Relaxed structures: Fm-3m SrF2(111) on Pca21 HfO2(100)

5 cells of SrF2(111) on 3 of HfO2(100), with [1-21] along [011]; the film is strained by +4.5% and +0.5% in the plane and −2.0% along its normal. The learned potential PET-MAD placed the film on the substrate, for up to three pairs of terminations. DFT then relaxed up to 6 Å on each side of the interface, with the rest of the substrate held and the rest of the film rigid, and the same atoms of each slab alone.

The interface (60 F, 42 Hf, 84 O and 30 Sr atoms), relaxed in r2SCAN+rVV10:
216
Lattice="5.0147 5.0371 0 -10.0294 5.0371 0 0 0 50.4" pbc="T T F"
O -5 3.817 6.681
O 0.015 3.817 6.681
O -5 8.854 6.681
O -7.566 6.164 6.867
O -2.552 6.164 6.867
O 2.463 6.164 6.867
Hf -3.812 2.534 7.616
Hf 1.203 2.534 7.616
Hf -3.812 7.571 7.616
Hf -6.237 4.989 7.797
Hf -1.223 4.989 7.797
Hf 3.792 4.989 7.797
O -2.295 3.434 8.484
O 2.72 3.434 8.484
O -2.295 8.472 8.484
O 0.083 1.286 8.732
O -4.932 6.323 8.732
O 0.083 6.323 8.732
O -4.905 3.794 9.271
O 0.11 3.794 9.271
O -4.905 8.831 9.271
O -7.291 5.881 9.61
O -2.277 5.881 9.61
O 2.738 5.881 9.61
Hf -1.196 2.518 10.206
Hf -6.211 7.554 10.206
Hf -1.196 7.554 10.206
Hf -8.851 5.009 10.531
Hf -3.836 5.009 10.531
Hf 1.179 5.009 10.531
O -2.835 3.27 11.102
O 2.18 3.27 11.102
O -2.835 8.307 11.102
O -0.183 1.26 11.523
O -5.198 6.297 11.523
O -0.183 6.297 11.523
O -5.206 3.772 11.83
O -0.191 3.772 11.83
O -5.206 8.809 11.83
O -7.884 5.731 12.318
O -2.869 5.731 12.318
O 2.146 5.731 12.318
Hf -3.849 2.522 12.836
Hf 1.165 2.522 12.836
Hf -3.849 7.559 12.836
Hf -6.18 5.04 13.177
Hf -1.165 5.04 13.177
Hf 3.849 5.04 13.177
O -2.146 3.213 13.695
O 2.869 3.213 13.695
O -2.146 8.25 13.695
O 0.203 1.261 14.232
O -4.812 6.298 14.232
O 0.203 6.298 14.232
O -4.812 3.779 14.392
O 0.203 3.779 14.392
O -4.812 8.816 14.392
O -7.16 5.731 14.929
O -2.146 5.731 14.929
O 2.869 5.731 14.929
Hf -1.165 2.522 15.447
Hf -6.18 7.559 15.447
Hf -1.165 7.559 15.447
Hf -8.864 5.04 15.788
Hf -3.849 5.04 15.788
Hf 1.165 5.04 15.788
O -2.869 3.213 16.306
O 2.146 3.213 16.306
O -2.869 8.25 16.306
O -0.203 1.261 16.844
O -5.218 6.298 16.844
O -0.203 6.298 16.844
O -5.218 3.779 17.003
O -0.203 3.779 17.003
O -5.218 8.816 17.003
O -7.884 5.731 17.54
O -2.869 5.731 17.54
O 2.146 5.731 17.54
Hf -3.849 2.522 18.058
Hf 1.165 2.522 18.058
Hf -3.849 7.559 18.058
Hf -6.18 5.04 18.4
Hf -1.165 5.04 18.4
Hf 3.849 5.04 18.4
O -2.146 3.213 18.918
O 2.869 3.213 18.918
O -2.146 8.25 18.918
O 0.191 1.26 19.418
O -4.806 6.287 19.435
O 0.198 6.292 19.42
O -4.816 3.772 19.681
O 0.203 3.786 19.668
O -4.835 8.816 19.664
O -7.181 5.773 20.124
O -2.157 5.733 20.154
O 2.847 5.772 20.163
Hf -1.17 2.517 20.693
Hf -6.186 7.537 20.697
Hf -1.168 7.537 20.689
Hf -8.845 5.035 21.011
Hf -3.834 5.018 21.033
Hf 1.188 5.049 21.016
O -2.829 8.286 21.504
O 2.236 3.329 21.6
O -2.814 3.274 21.654
O -0.16 1.25 21.963
O -5.169 6.274 22.015
O -0.142 6.297 21.991
O -0.131 3.738 22.321
O -5.226 3.807 22.416
O -5.146 8.82 22.375
O -7.752 5.838 22.699
O -2.74 5.828 22.758
O 2.167 5.891 22.874
Hf -3.777 7.491 23.262
Hf 1.227 2.416 23.368
Hf -3.935 2.547 23.434
Hf -1.148 4.931 23.56
Hf 3.749 4.986 23.597
Hf -6.198 5.144 23.747
O 2.843 3.243 24.237
O -2.505 8.56 24.271
O -2.483 3.625 24.432
O 0.146 1.064 24.469
O -0.095 6.293 24.569
O -4.832 6.462 24.663
F 0.18 3.698 24.939
F -5.049 3.796 25.04
F -7.275 5.77 25.479
F 3.021 5.328 25.653
Sr -3.484 4.862 26.613
Sr -6.18 7.626 26.577
Sr -0.387 1.806 26.658
Sr 0.865 5.561 26.669
Sr -2.381 8.611 26.706
F -2.724 2.473 27.347
F -1.425 6.189 27.26
F -4.651 9.639 27.295
F 1.46 3.282 27.395
F -5.718 5.079 27.487
F -3.987 7.051 27.485
F -0.35 1.682 29.101
F -3.286 4.638 29.087
F 0.733 5.643 29.093
F -6.358 7.699 29.066
F -2.299 8.687 29.183
Sr -1.666 6.352 29.838
Sr -4.633 9.336 29.825
Sr -2.658 2.341 29.893
Sr 1.391 3.303 29.904
Sr -5.621 5.365 29.873
F -4.972 2.996 30.656
F -0.96 4.003 30.656
F 3.052 5.01 30.656
F -7.98 6.018 30.656
F -3.969 7.025 30.656
F -2.646 2.31 32.341
F 1.366 3.317 32.341
F -5.655 5.332 32.341
F -1.643 6.34 32.341
F -4.652 9.362 32.341
Sr -4.979 2.989 33.132
Sr -0.967 3.997 33.132
Sr 3.045 5.004 33.132
Sr -7.988 6.012 33.132
Sr -3.976 7.019 33.132
F -0.291 1.652 33.922
F -3.3 4.675 33.922
F 0.712 5.682 33.922
F -6.309 7.697 33.922
F -2.297 8.704 33.922
F -4.986 2.982 35.608
F -0.974 3.989 35.608
F 3.037 4.996 35.608
F -7.995 6.004 35.608
F -3.983 7.011 35.608
Sr -0.298 1.646 36.398
Sr -3.307 4.668 36.398
Sr 0.705 5.676 36.398
Sr -6.316 7.691 36.398
Sr -2.304 8.698 36.398
F -2.631 2.324 37.189
F 1.38 3.331 37.189
F -5.64 5.346 37.189
F -1.628 6.354 37.189
F -4.637 9.376 37.189
F -0.306 1.638 38.874
F -3.315 4.66 38.874
F 0.697 5.668 38.874
F -6.323 7.683 38.874
F -2.312 8.69 38.874
Sr -2.643 2.318 39.667
Sr 1.369 3.326 39.667
Sr -5.652 5.341 39.667
Sr -1.64 6.348 39.667
Sr -4.649 9.37 39.667
F -4.97 2.997 40.465
F -0.958 4.004 40.465
F 3.053 5.011 40.465
F -7.979 6.019 40.465
F -3.967 7.026 40.465
F -2.655 2.295 42.12
F 1.357 3.302 42.12
F -5.664 5.317 42.12
F -1.652 6.324 42.12
F -4.661 9.347 42.12
Sr -4.988 2.973 42.914
Sr -0.976 3.981 42.914
Sr 3.035 4.988 42.914
Sr -7.997 5.996 42.914
Sr -3.985 7.003 42.914
F -0.307 1.627 43.678
F -3.315 4.649 43.678
F 0.696 5.657 43.678
F -6.324 7.672 43.678
F -2.312 8.679 43.678

The strained slab of Fm-3m SrF2(111) alone (60 F and 30 Sr atoms), relaxed in r2SCAN+rVV10:
90
Lattice="5.0147 5.0371 0 -10.0294 5.0371 0 0 0 32" pbc="T T F"
F -4.945 3 7.087
F -0.934 4.005 7.088
F 3.078 5.014 7.088
F -7.953 6.021 7.088
F -3.946 7.029 7.088
Sr -7.287 3.667 7.85
Sr -0.268 1.65 7.851
Sr -3.278 4.673 7.851
Sr 0.734 5.68 7.852
Sr -6.285 7.696 7.852
F -2.599 2.332 8.646
F 1.415 3.339 8.646
F -5.609 5.355 8.646
F -1.596 6.362 8.645
F -4.603 9.385 8.646
F -0.285 1.633 10.299
F -3.294 4.655 10.299
F 0.718 5.661 10.299
F -6.302 7.677 10.299
F -2.291 8.685 10.298
Sr -2.619 2.311 11.1
Sr 1.392 3.319 11.1
Sr -5.629 5.334 11.1
Sr -1.617 6.341 11.099
Sr -4.625 9.363 11.1
F -4.951 2.991 11.892
F -0.939 3.999 11.892
F 3.072 5.006 11.892
F -7.96 6.014 11.892
F -3.948 7.021 11.892
F -2.626 2.306 13.577
F 1.386 3.313 13.577
F -5.634 5.328 13.577
F -1.623 6.335 13.577
F -4.631 9.358 13.577
Sr -4.958 2.985 14.368
Sr -0.947 3.993 14.368
Sr 3.065 5 14.368
Sr -7.967 6.008 14.368
Sr -3.955 7.015 14.368
F -0.271 1.648 15.158
F -7.291 3.663 15.158
F -3.28 4.67 15.158
F 0.732 5.678 15.158
F -6.288 7.693 15.158
F -4.966 2.977 16.844
F -0.954 3.985 16.844
F 3.058 4.992 16.844
F -7.975 6 16.844
F -3.963 7.007 16.844
Sr -0.278 1.642 17.634
Sr -3.287 4.664 17.634
Sr 0.725 5.672 17.634
Sr -6.296 7.687 17.634
Sr -2.284 8.694 17.634
F -2.611 2.32 18.425
F 1.401 3.327 18.425
F -5.62 5.342 18.425
F -1.608 6.349 18.425
F -4.617 9.372 18.425
F -0.285 1.634 20.11
F -3.294 4.656 20.11
F 0.718 5.664 20.11
F -6.303 7.679 20.11
F -2.291 8.686 20.11
Sr -2.623 2.314 20.903
Sr 1.389 3.322 20.903
Sr -5.631 5.337 20.903
Sr -1.62 6.344 20.903
Sr -4.628 9.366 20.903
F -4.95 2.993 21.701
F -0.938 4 21.701
F 3.074 5.007 21.701
F -7.959 6.015 21.701
F -3.947 7.022 21.701
F -2.635 2.291 23.355
F 1.377 3.298 23.355
F -5.643 5.313 23.355
F -1.632 6.32 23.355
F -4.641 9.342 23.355
Sr -4.968 2.969 24.15
Sr -0.956 3.977 24.15
Sr 3.056 4.984 24.15
Sr -7.977 5.992 24.15
Sr -3.965 6.999 24.15
F -0.286 1.623 24.913
F -3.295 4.645 24.913
F 0.717 5.653 24.913
F -6.304 7.668 24.913
F -2.292 8.675 24.913
